Relaxed point defects in La2MgRuO6 (R-3)

Each is one defect in a periodic cell, named by the atoms that it adds and removes. Nearby atoms may have rearranged, and its site needn't be the most stable one. Unless it was free, the lattice is the bulk crystal's, which may come from another functional.

One interstitial H atom (HLa8Mg4O24Ru4, net moment 7 μB), relaxed in r2SCAN with the lattice free:
41
Lattice="5.5772 3.2451 -4.5823 5.5744 -3.2134 4.6047 -0.0257 -6.49 -4.6175" pbc="T T T"
H 4.866 -3.891 -7.638
O 6.606 -3.936 -7.63
Ru 5.577 -0.019 -6.886
O 4.435 -5.229 -5.8
O 4.409 -1.252 -5.809
La 5.78 -3.217 -5.39
O 5.509 1.304 -5.371
O 8.323 -3.542 -5.339
Mg 2.791 -1.644 -4.586
La 2.593 -4.878 -3.711
O 9.59 -6.891 -3.479
O 3.271 0.016 -3.468
O 3.886 -6.898 -3.397
O 6.052 -4.862 -3.388
O 3.965 -2.855 -3.382
O 6.746 -2.075 -3.421
La 8.487 -4.665 -3.192
La 5.689 0.073 -3.235
O 9.534 -2.297 -3.016
Ru 5.577 -3.246 -2.269
Ru 2.791 1.6 -2.282
Ru 8.331 1.636 -2.283
O 1.591 -4.205 -1.548
La 5.472 -6.59 -1.391
La 2.674 -1.736 -1.362
O 7.214 -3.63 -1.186
O 5.119 -1.629 -1.17
O 7.21 0.422 -1.199
O 7.88 -6.492 -1.133
O 4.465 -4.414 -1.093
O 1.688 0.398 -1.095
La 8.498 -1.61 -0.921
Mg 2.805 -4.846 -0.006
Mg 5.574 0.009 0.011
O 5.605 -7.768 0.747
O 2.777 -2.928 0.765
La 5.428 -3.249 0.934
O 6.754 -5.247 1.24
O 6.717 -1.223 1.186
O 4.382 -2.533 3.023
Mg 5.623 -3.178 4.451

One interstitial He atom (HeLa12Mg6O36Ru6, net moment 12 μB), relaxed in r2SCAN with the lattice free:
61
Lattice="-2.7681 -1.5961 8.9187 -8.4743 4.8637 -0.0407 -5.736 -3.3191 -9.0066" pbc="T T T"
La -8.627 -1.681 -7.937
Ru -11.378 -0.042 -6.825
O -11.768 1.657 -5.81
O -9.679 -0.351 -5.728
La -5.664 -3.257 -5.631
O -6.782 -1.033 -5.498
Mg -8.502 -1.632 -4.58
O -10.158 -2.176 -3.54
La -11.32 -0.035 -3.475
O -7.277 -2.843 -3.416
O -4.481 -2.156 -3.448
O -13.751 -0.062 -3.376
La -5.62 -0.046 -3.375
O -10.093 2.027 -3.405
O -8.094 -0.046 -3.334
Ru -5.684 -3.27 -2.315
Ru -8.496 1.617 -2.295
O -11.677 -1.614 -1.36
O -9.703 -3.706 -1.286
O -6.087 -1.607 -1.276
O -8.903 3.273 -1.276
La -8.561 -1.607 -1.236
O -15.377 0.467 -1.217
O -9.699 0.504 -1.162
O -12.561 1.184 -1.247
O -6.903 1.19 -1.195
La -2.86 -1.618 -1.136
O -4.022 0.523 -1.071
Mg -11.358 -0.025 -0.071
Mg -5.678 -0.021 -0.031
Mg -0.061 -0.018 -0.006
O -13.163 -0.685 0.716
La -5.881 -3.249 0.849
O -7.398 -0.62 0.887
O -1.775 -0.557 0.938
La -8.517 1.603 1.02
O -8.235 -3.349 1.138
O -4.501 -1.301 1.117
O -10.143 -1.241 1.054
O -7.336 3.645 1.111
O -5.311 1.509 1.234
O -10.888 1.553 1.159
He -12.711 0.808 2.135
Ru -8.474 -1.625 2.154
Ru -2.802 -1.612 2.214
O -8.713 0.1 3.17
O -3.133 0.157 3.161
O -9.583 2.885 3.244
O -6.805 -2.008 3.253
La -5.553 0.027 3.326
La -11.067 0 3.458
O -6.668 2.222 3.458
O -12.261 2.302 3.552
Mg -5.591 -3.224 4.379
Mg -8.383 1.684 4.402
O -10.045 1.147 5.484
La -2.787 -1.586 5.61
O -7.245 0.457 5.594
O -5.272 -1.635 5.668
Ru -5.606 0.035 6.657
La -8.425 1.656 7.705

One interstitial Al atom (AlLa14Mg7O42Ru7, net moment 13 μB), relaxed in r2SCAN with the lattice free:
71
Lattice="-5.7029 6.5763 4.4536 -8.6306 -1.6867 -4.4886 -2.8803 -8.2207 4.4171" pbc="T T T"
O -5.85 -1.549 -1.379
O -9.368 -3.707 -1.307
Ru -10.589 -2.266 -1.335
O -6.946 1.107 -1.21
La -8.111 -1.313 -1.091
O -6.78 -4.481 -0.993
O -9.744 0.624 -1.021
Mg -8.581 -5.019 -0.05
Mg -5.637 0.007 0.013
Mg -11.572 0.085 -0.036
O -10.361 -1.54 0.69
La -8.618 -8.291 0.887
O -10.354 -5.588 0.91
O -10.271 4.32 0.929
O -7.365 -6.281 1.021
O -13.22 -0.503 1.045
O -7.387 -0.48 1.039
La -14.418 1.649 1.031
La -2.898 1.701 0.99
O -11.107 -8.343 1.107
O -13.158 -6.159 1.091
La -5.937 -3.51 1.123
O -4.718 -1.421 1.088
O -2.061 -0.801 1.121
La -8.619 1.651 1.118
O -5.323 1.693 1.123
O -13.036 3.692 1.119
La -11.587 -3.508 1.23
O -2.536 -3.477 1.18
O -11.056 1.5 1.249
O -8.238 -3.56 1.302
Al -3.309 -2.068 1.888
Ru -11.495 -6.631 2.148
Ru -14.376 -1.68 2.114
Ru -8.666 -1.738 2.085
Ru -5.764 -6.634 2.19
Ru -11.406 3.23 2.178
Ru -5.741 3.31 2.253
O -3.518 0.515 3.029
O -9.077 0.013 3.12
O -11.832 -4.959 3.211
O -6.228 -4.944 3.239
O -12.742 -2.135 3.234
O -14.786 -0.036 3.172
O -9.756 2.822 3.191
La -8.641 4.939 3.22
La -2.879 -4.997 3.302
La -14.332 -4.926 3.283
O -4.101 -2.89 3.276
O -15.567 -2.832 3.257
O -9.892 -2.83 3.261
La -11.45 -0.053 3.293
La -5.853 -0.035 3.3
O -6.928 2.114 3.306
O -6.223 4.937 3.326
O -6.89 -7.685 3.385
O -4.167 -7.022 3.377
La -8.667 -4.961 3.361
O -7.114 -2.076 3.361
O -4.149 3.077 3.443
Mg -11.475 -3.327 4.391
Mg -5.761 -3.293 4.401
Mg -8.619 1.582 4.39
Mg -5.717 6.545 4.448
La -8.629 -1.699 5.423
O -10.229 -4.508 5.523
O -7.393 0.342 5.486
O -10.287 1.001 5.491
O -7.425 -3.779 5.554
O -11.083 -1.749 5.619
O -5.342 -1.653 5.563

One interstitial Ag atom (AgLa14Mg7O42Ru7, net moment 13 μB), relaxed in r2SCAN with the lattice free:
71
Lattice="-5.568 6.5241 4.6736 -8.4163 -1.7056 -4.6469 -2.8275 -8.0945 4.5291" pbc="T T T"
O -8.334 -0.334 -3.071
Ag -8.431 -3.329 -2.324
O -11.342 -1.478 -1.517
O -5.954 -1.525 -1.36
O -6.859 1.121 -1.154
O -6.632 -4.261 -0.77
O -9.755 -3.598 -0.79
La -8.429 -1.157 -0.704
O -9.602 0.933 -0.713
Mg -11.215 -0.067 0.013
Mg -5.578 -0.012 0.01
Mg -8.404 -4.926 0.054
O -12.829 -1.067 0.739
O -10.034 -5.861 0.836
O -1.814 -0.692 0.769
O -12.675 3.463 0.816
O -10.063 4.073 1.013
O -12.806 -6.161 1.148
La -11.283 -3.303 1.118
La -2.741 1.544 1.078
La -8.629 -8.228 1.155
O -7.249 -6.206 1.175
La -5.578 -3.378 1.187
O -4.44 -1.273 1.158
O -10.018 -1.233 1.224
O -7.204 -0.491 1.196
O -7.213 3.594 1.163
O -5.22 1.554 1.302
O -2.492 -3.428 1.36
O -8.089 -3.392 1.485
O -11.088 1.344 1.543
La -8.567 1.69 1.456
Ru -11.259 -6.531 2.27
Ru -5.637 -6.524 2.264
Ru -13.999 -1.698 2.285
Ru -2.777 -1.609 2.313
Ru -5.608 3.22 2.283
Ru -8.406 -1.649 2.39
Ru -11.237 3.181 2.36
O -11.399 -4.703 3.084
O -14.096 0.199 3.097
La -5.447 -0.119 3.217
O -5.925 4.963 3.188
O -5.926 -4.79 3.278
O -4.025 -6.841 3.353
La -13.975 -4.926 3.437
La -2.645 -4.819 3.373
O -12.452 -2.068 3.407
O -8.794 0.018 3.371
O -3.996 2.805 3.448
La -8.419 -4.858 3.523
O -6.801 -2.022 3.51
O -6.81 2.062 3.477
O -9.574 2.844 3.515
La -8.436 4.95 3.486
O -6.781 -7.492 3.568
La -11.273 0.027 3.595
O -9.529 -2.653 3.666
O -3.951 -2.502 3.66
O -15.224 -2.368 3.719
Mg -11.236 -3.267 4.572
Mg -5.605 -3.256 4.63
Mg -8.436 1.584 4.662
La -5.585 2.728 5.377
O -7.312 -3.87 5.535
O -10.061 0.968 5.634
La -8.422 -1.666 5.679
O -7.155 0.45 5.826
O -10.915 -1.733 5.923
O -5.443 -1.82 6.117
Mg -8.437 -1.597 9.148

One interstitial N atom (La14Mg7NO42Ru7, net moment 13 μB), relaxed in r2SCAN with the lattice free:
71
Lattice="-5.3255 6.4326 4.5124 -8.3644 -1.7899 -4.7168 -2.8456 -8.2396 4.5669" pbc="T T T"
O -8.343 -0.361 -3.124
O -11.131 -1.645 -1.667
O -5.619 -1.546 -1.53
O -9.578 -3.864 -1.276
O -6.715 1.05 -1.253
La -8.31 -1.814 -1.227
O -6.74 -4.117 -0.873
O -9.43 0.746 -0.924
Mg -11.061 -0.229 -0.153
Mg -8.382 -5.067 -0.109
Mg -11.184 -9.878 -0.041
Mg -5.557 -0.141 -0.049
O -9.986 -6.035 0.699
O -12.644 -1.233 0.672
O -1.621 -0.962 0.749
O -9.836 3.824 0.72
O -7.172 -1.05 0.786
La -13.778 1.377 0.906
O -7.047 3.345 0.939
O -12.705 -6.375 1.006
La -11.129 -3.481 0.992
O -9.867 -1.421 1.027
La -8.401 -8.295 1.107
O -7.17 -6.241 1.074
La -5.636 -3.419 1.137
O -4.322 -1.39 1.068
La -8.291 1.387 1.111
La -2.793 1.576 1.104
O -12.566 3.485 1.075
O -10.999 1.2 1.35
O -8.291 -3.666 1.393
O -2.711 -3.532 1.431
O -5.317 1.167 1.412
Ru -13.777 -1.875 2.143
Ru -11.128 -6.764 2.168
Ru -5.612 -6.664 2.25
Ru -8.307 -1.852 2.21
Ru -2.746 -1.707 2.241
Ru -10.971 3.05 2.159
Ru -5.513 3.066 2.226
O -13.709 0.03 2.849
N -5.824 4.735 2.821
O -11.082 -4.912 2.925
O -5.622 -4.834 3.064
O -8.35 -0.061 3.081
La -13.649 -5.282 3.249
O -12.202 -2.289 3.308
La -11.031 -0.209 3.296
O -9.37 2.606 3.279
La -8.306 4.772 3.35
O -4.046 -7.017 3.424
La -8.349 -5.102 3.377
La -2.781 -4.937 3.419
O -6.726 -2.226 3.396
La -5.421 -0.173 3.368
O -3.918 2.785 3.456
O -9.409 -2.643 3.65
O -6.543 2.147 3.606
O -6.767 -7.466 3.659
O -3.906 -2.466 3.701
O -14.916 -2.339 3.664
Mg -11.039 -3.525 4.469
Mg -8.198 1.46 4.493
Mg -5.549 -3.399 4.575
O -9.815 0.545 5.313
O -7.147 -4.464 5.374
La -8.304 -1.648 5.539
O -7.015 0.3 5.696
O -10.972 -2.065 5.929
O -5.367 -1.953 6.068
O -7.587 -2.767 7.655

One interstitial C atom (CLa14Mg7O42Ru7, net moment 12 μB), relaxed in r2SCAN with the lattice free:
71
Lattice="-5.744 6.5624 4.441 -8.5989 -1.6196 -4.4482 -2.844 -8.1738 4.4339" pbc="T T T"
C -10.147 -3.538 -1.362
O -8.949 -3.703 -1.252
O -6.108 -1.556 -1.287
O -7.044 1.217 -1.166
La -8.439 -1.247 -1.087
O -9.846 0.638 -1.121
O -6.662 -4.493 -0.907
Mg -11.509 0.009 -0.032
Mg -5.712 0.042 -0.032
Mg -0.044 0 0.017
Mg -8.416 -5.024 0.105
La -14.369 1.588 0.881
La -8.585 -8.262 1.007
O -10.299 -5.258 0.973
O -10.207 -1.253 0.963
O -4.512 -1.229 0.974
O -7.406 -0.466 1.043
O -1.789 -0.399 1.013
O -10.325 4.357 0.981
O -13.084 -6.058 1.067
La -5.697 -3.309 1.106
O -2.5 -3.273 1.086
O -13.159 -0.473 1.118
La -2.936 1.63 1.085
La -8.65 1.692 1.117
O -5.368 1.678 1.127
O -13.08 3.663 1.094
O -11.022 -8.156 1.154
O -7.358 -6.238 1.165
La -11.603 -3.204 1.192
O -11.069 1.586 1.202
O -8.13 -3.346 1.282
Ru -11.469 -6.447 2.133
Ru -5.715 -6.558 2.233
Ru -8.623 -1.654 2.165
Ru -14.378 -1.584 2.22
Ru -11.466 3.259 2.214
Ru -5.773 3.293 2.198
Ru -3.005 -1.588 2.266
O -11.881 -4.812 3.177
O -4.295 -2.814 3.229
O -9.022 0.03 3.17
O -14.792 0.069 3.247
O -3.541 0.138 3.206
O -9.797 2.871 3.216
O -4.058 -6.924 3.278
O -6.208 -4.909 3.277
La -2.91 -4.814 3.314
O -15.55 -2.765 3.322
O -9.869 -2.728 3.291
O -12.74 -2.039 3.321
La -5.838 -0.013 3.33
O -6.978 2.125 3.288
O -4.162 2.893 3.343
O -6.19 4.924 3.273
O -6.88 -7.655 3.371
La -14.331 -4.872 3.35
La -8.62 -4.848 3.37
O -7.095 -2.039 3.381
La -11.418 -0.002 3.352
La -8.62 4.963 3.417
Mg -5.802 -3.261 4.435
Mg -11.472 -3.245 4.445
Mg -8.635 1.654 4.414
O -10.213 -4.467 5.493
O -7.386 0.453 5.529
O -10.277 1.127 5.514
O -7.425 -3.73 5.555
O -11.036 -1.656 5.631
La -8.619 -1.613 5.553
O -5.384 -1.622 5.615

One interstitial F atom (FLa14Mg7O42Ru7, net moment 15 μB), relaxed in r2SCAN with the lattice free:
71
Lattice="-5.4428 6.4526 4.5049 -8.43 -1.76 -4.6247 -2.8745 -8.2201 4.5345" pbc="T T T"
Mg -8.438 -1.74 -4.59
F -10.108 -0.738 -1.693
O -5.697 -1.539 -1.535
O -9.647 -3.836 -1.226
La -8.184 -1.919 -1.242
O -6.75 -4.167 -0.904
O -9.46 1.319 -0.784
Mg -8.435 -5.048 -0.083
Mg -11.108 -0.149 -0.121
Mg -5.594 -0.106 -0.068
O -10.078 -5.934 0.745
O -9.941 3.948 0.743
La -11.232 -3.461 0.825
O -12.854 -0.901 0.792
O -7.267 -0.871 0.812
O -1.763 -0.707 0.884
La -8.454 -8.313 1.038
O -9.977 -1.381 1.048
O -4.453 -1.423 1.029
La -13.852 1.378 0.954
La -2.853 1.564 0.99
O -12.69 3.489 1.043
O -12.833 -6.345 1.138
O -7.241 -6.256 1.056
La -5.68 -3.412 1.213
La -8.33 1.565 1.183
O -8.278 -3.582 1.335
O -2.451 -3.436 1.256
O -5.334 1.385 1.318
O -10.948 -8.421 1.371
O -11.041 1.26 1.405
Ru -13.907 -1.835 2.129
Ru -5.665 -6.651 2.241
Ru -11.196 -6.635 2.199
Ru -8.414 -1.761 2.188
Ru -2.863 -1.779 2.219
Ru -11.06 3.092 2.166
Ru -5.492 3.181 2.221
O -11.174 -4.762 2.856
O -14.051 -0.025 2.983
O -8.543 0.026 3.109
O -5.675 4.963 3.141
O -5.971 -4.967 3.209
O -9.623 -7.041 3.306
La -13.947 -5.094 3.26
La -2.693 -5.004 3.303
O -12.353 -2.17 3.345
O -6.805 -2.218 3.308
O -9.449 2.71 3.28
O -4.032 -7.001 3.389
La -8.471 -4.942 3.358
O -3.942 -2.988 3.449
O -3.463 -0.393 3.365
La -11.098 -0.138 3.377
La -5.721 -0.077 3.368
O -3.896 2.806 3.392
La -8.249 4.804 3.396
O -6.804 -7.629 3.541
O -15.057 -2.734 3.489
O -6.635 2.25 3.518
O -9.466 -2.588 3.636
Mg -11.156 -3.421 4.419
Mg -5.579 -3.411 4.509
Mg -8.315 1.514 4.488
O -7.256 -4.084 5.449
O -9.964 0.823 5.456
O -9.948 -4.633 5.568
O -7.119 0.251 5.598
La -8.367 -1.812 5.674
O -5.305 -1.873 5.837
O -10.906 -1.949 5.866

One interstitial Cl atom (ClLa14Mg7O42Ru7, net moment 13 μB), relaxed in r2SCAN with the lattice free:
71
Lattice="-5.4597 6.5347 4.5282 -8.4444 -1.7306 -4.7077 -2.8047 -8.2368 4.5334" pbc="T T T"
Mg -8.464 -1.698 -4.656
O -8.253 -0.297 -3.139
Cl -11.075 -1.313 -1.914
O -5.796 -1.524 -1.54
La -8.284 -1.833 -1.256
O -6.818 1.177 -1.153
O -9.724 -3.87 -1.107
O -6.844 -4.09 -1.04
O -9.565 1.081 -0.956
Mg -8.406 -5.032 -0.12
Mg -5.547 -0.072 -0.063
Mg -11.116 0.132 -0.029
O -12.762 -0.85 0.675
O -12.645 -6.103 0.827
O -9.888 -6.064 0.804
O -7.218 -0.862 0.773
O -9.896 4.042 0.789
O -7.125 -6.304 0.898
O -4.379 -1.428 0.937
O -1.525 -1.166 0.916
La -13.862 1.582 0.928
O -9.895 -1.196 0.968
La -8.294 1.618 1.037
O -12.603 3.652 0.961
La -8.476 -8.29 1.064
La -5.705 -3.376 1.09
La -11.089 -3.26 1.06
O -8.315 -3.518 1.329
O -2.288 -3.537 1.32
O -5.336 1.493 1.322
O -10.927 1.433 1.419
Ru -5.615 -6.678 2.145
Ru -11.167 -6.644 2.142
Ru -13.872 -1.719 2.084
Ru -8.331 -1.648 2.167
Ru -11.061 3.239 2.171
Ru -5.463 3.317 2.219
Ru -2.887 -1.936 2.282
O -4.141 -3.498 2.769
O -11.195 -4.761 2.94
O -13.897 0.088 2.907
O -6.122 -4.997 3.045
O -8.389 0.181 3.007
La -2.531 -5.023 3.327
La -13.878 -4.932 3.269
La -8.527 -4.919 3.316
O -12.279 -2.13 3.252
O -6.753 -2.041 3.347
O -6.771 -7.631 3.445
O -4.036 -6.973 3.408
La -11.071 -0.054 3.356
La -5.617 0.11 3.38
O -9.501 2.838 3.354
O -15.026 -2.507 3.547
O -6.637 2.459 3.533
O -3.931 3.019 3.491
La -8.219 4.885 3.456
O -9.47 -2.448 3.552
O -3.973 -1.525 3.895
Mg -5.329 -3.074 4.382
Mg -11.098 -3.325 4.457
Mg -8.288 1.611 4.48
La -5.698 -6.153 5.166
O -7.123 -4.08 5.348
O -9.914 0.765 5.349
O -9.826 -4.576 5.517
La -8.231 -1.744 5.593
O -7.04 0.355 5.604
O -10.79 -1.918 5.889
O -5.453 -1.814 6.042
O -8.387 -3.098 7.581

One interstitial Na atom (La14Mg7NaO42Ru7, net moment 13 μB), relaxed in r2SCAN with the lattice free:
71
Lattice="-5.5606 6.5237 4.5077 -8.3894 -1.5897 -4.6281 -2.7365 -8.1802 4.5997" pbc="T T T"
O -11.316 -1.444 -1.523
O -5.817 -1.43 -1.45
O -9.509 -3.65 -1.257
La -8.328 -1.604 -1.272
O -6.646 -4.38 -0.969
O -9.443 0.729 -1.007
Mg -11.053 -0.037 -0.123
Mg -8.362 -4.864 0.033
Mg -5.631 0.053 -0.04
O -1.892 -0.512 0.744
O -12.686 -0.894 0.784
O -7.276 -0.681 0.841
O -10.072 4.361 0.866
O -12.713 -6.111 1.033
O -10.037 -5.524 0.96
La -5.546 -3.322 1.044
O -12.919 3.621 1.009
La -8.47 -8.113 1.089
La -11.204 -3.261 1.101
O -9.886 -1.274 1.052
La -8.357 1.616 1.089
La -2.879 1.657 1.089
O -7.218 3.681 1.094
O -7.149 -6.085 1.213
O -4.486 -1.202 1.185
O -10.892 -8.285 1.349
O -8.037 -3.401 1.342
O -10.877 1.383 1.347
O -2.643 -3.345 1.412
O -5.37 1.468 1.39
La -13.311 1.295 1.504
Ru -13.917 -1.665 2.239
Ru -8.291 -1.623 2.214
Ru -2.809 -1.578 2.245
Ru -11.159 3.264 2.176
Ru -5.583 3.276 2.238
Ru -11.154 -6.493 2.251
Ru -5.539 -6.455 2.258
O -11.446 -4.716 3.14
O -5.766 -4.677 3.14
O -8.461 0.178 3.144
La -8.655 5.13 3.071
O -3.945 -6.828 3.329
O -12.316 -2.026 3.295
O -14.216 0.053 3.309
O -9.473 2.904 3.306
O -9.538 -6.86 3.42
La -13.937 -4.812 3.442
La -8.302 -4.845 3.373
La -2.76 -4.745 3.444
O -6.759 -1.999 3.435
La -5.514 0.039 3.369
O -3.901 2.856 3.365
La -10.846 -0.079 3.474
O -6.74 -7.344 3.622
O -15.046 -2.565 3.593
O -9.434 -2.553 3.565
O -6.559 2.332 3.638
O -3.847 -2.507 3.701
Mg -2.822 -8.09 4.545
Mg -11.116 -3.269 4.481
Mg -8.259 1.695 4.522
Mg -5.542 -3.259 4.554
Na -6.61 4.186 4.743
O -9.932 0.976 5.413
O -7.238 -4.029 5.453
O -10.844 -1.675 5.748
La -8.292 -1.689 5.666
O -7.076 0.416 5.762
O -5.38 -1.848 5.985
O -8.622 -3.019 7.584

One interstitial B atom (BLa14Mg7O42Ru7, net moment 11 μB), relaxed in r2SCAN with the lattice free:
71
Lattice="-5.6552 6.573 4.6261 -8.482 -1.7386 -4.4874 -2.8925 -8.1176 4.4" pbc="T T T"
B -8.953 -2.987 -2.726
O -9.359 -3.56 -1.546
O -11.51 -1.597 -1.355
O -5.984 -1.575 -1.216
O -6.72 -4.389 -0.842
La -8.33 -1.162 -0.815
O -9.643 0.769 -0.774
Mg -8.471 -4.895 -0.074
Mg -11.305 -0.079 0.031
Mg -5.576 0.028 0.023
O -10.229 -5.353 0.763
O -12.986 -0.926 0.853
O -1.458 -0.643 0.998
La -14.127 1.073 0.987
La -8.588 -8.262 1.055
O -13.049 -6.169 1.139
La -5.722 -3.352 1.12
La -11.442 -3.305 1.121
La -2.801 1.652 1.122
O -10.217 4.226 1.05
O -11.041 -8.261 1.183
O -7.36 -6.182 1.169
O -2.447 -3.361 1.188
O -8.161 -3.301 1.242
O -4.574 -1.258 1.242
O -10.103 -1.234 1.172
O -7.312 -0.398 1.17
O -5.219 1.607 1.258
O -7.323 3.66 1.266
O -11.212 1.446 1.429
La -8.682 1.708 1.358
O -13.339 3.594 1.428
Ru -11.347 -6.479 2.169
Ru -5.702 -6.537 2.201
Ru -2.873 -1.631 2.186
Ru -14.166 -1.746 2.289
Ru -8.528 -1.62 2.292
Ru -5.666 3.259 2.29
Ru -11.408 3.226 2.403
O -9.659 -6.974 3.209
O -4.059 -6.838 3.244
O -11.67 -4.759 3.154
O -6.095 -4.843 3.226
La -5.578 -0.082 3.239
O -14.451 0.068 3.249
La -14.088 -4.956 3.342
La -8.547 -4.875 3.333
O -12.557 -2.034 3.338
O -6.016 4.989 3.27
La -2.831 -4.719 3.363
O -6.937 -2.035 3.375
O -8.942 0.027 3.361
O -9.639 2.846 3.379
O -4.039 2.853 3.376
La -8.462 4.875 3.447
O -6.744 -7.658 3.483
O -9.685 -2.723 3.477
O -4.081 -2.619 3.494
La -11.351 0.06 3.549
O -6.82 2.072 3.484
O -15.244 -2.763 3.632
Mg -11.389 -3.253 4.491
Mg -5.734 -3.249 4.483
Mg -8.526 1.615 4.591
O -7.44 -3.787 5.461
La -8.569 -1.659 5.539
O -10.209 1.111 5.597
O -7.278 0.409 5.715
O -11.023 -1.678 5.778
O -5.401 -1.745 5.838
Mg -8.497 -1.438 8.861

One interstitial P atom (La14Mg7O42PRu7, net moment 9 μB), relaxed in r2SCAN with the lattice free:
71
Lattice="-5.7672 6.5486 4.4094 -8.6519 -1.6484 -4.3914 -2.9185 -8.251 4.4625" pbc="T T T"
Mg -8.668 -1.656 -4.36
Ru -10.824 -2.295 -1.488
O -9.313 -3.62 -1.309
O -5.916 -1.637 -1.139
O -9.82 0.404 -1.141
O -7.024 1.121 -1.148
La -8.21 -1.539 -0.952
Mg -8.675 -4.988 0.008
Mg -11.613 0.067 -0.011
Mg -5.719 0.02 0.056
O -10.44 -1.598 0.643
La -2.989 1.763 0.947
O -1.858 -0.455 0.97
La -8.621 -8.238 1.131
O -7.452 -6.203 1.116
O -10.397 -5.498 1.096
La -5.984 -3.662 1.124
O -7.336 -0.506 1.132
La -8.616 1.631 1.104
La -14.383 1.678 1.143
O -13.053 3.725 1.137
O -10.313 4.425 1.067
O -11.064 -8.282 1.166
O -13.197 -6.138 1.152
O -4.49 -1.588 1.201
O -13.238 -0.479 1.191
O -11.03 1.561 1.179
O -5.464 1.712 1.175
O -8.274 -3.505 1.291
O -2.628 -3.307 1.341
La -11.652 -3.479 1.386
P -3.409 -2.209 2.147
Ru -8.73 -1.734 2.13
Ru -11.586 -6.676 2.249
Ru -14.46 -1.671 2.203
Ru -11.417 3.219 2.219
Ru -5.812 -6.62 2.259
Ru -5.797 3.327 2.271
O -3.696 0.542 2.96
O -9.135 0.008 3.097
O -4.228 -3.02 3.21
O -9.774 2.828 3.218
La -8.671 4.995 3.248
O -4.138 -7.063 3.344
O -6.325 -4.943 3.312
O -10.034 -2.89 3.27
O -15.7 -2.815 3.285
O -12.862 -2.186 3.326
O -14.89 -0.057 3.283
O -6.231 4.955 3.28
La -2.841 -5.179 3.443
O -11.992 -5.046 3.369
La -8.761 -4.952 3.383
La -14.46 -4.899 3.449
O -7.225 -2.067 3.412
La -11.512 -0.119 3.389
La -5.979 0.024 3.392
O -12.567 2.022 3.392
O -6.994 2.189 3.446
O -4.184 3.091 3.448
O -7.03 -7.749 3.478
Mg -8.714 1.585 4.403
Mg -11.574 -3.363 4.491
Mg -5.904 -3.312 4.455
O -10.345 1.003 5.425
La -8.731 -1.702 5.511
O -5.384 -1.655 5.495
O -7.475 0.386 5.511
O -10.338 -4.526 5.597
O -7.523 -3.803 5.577
O -11.172 -1.727 5.603
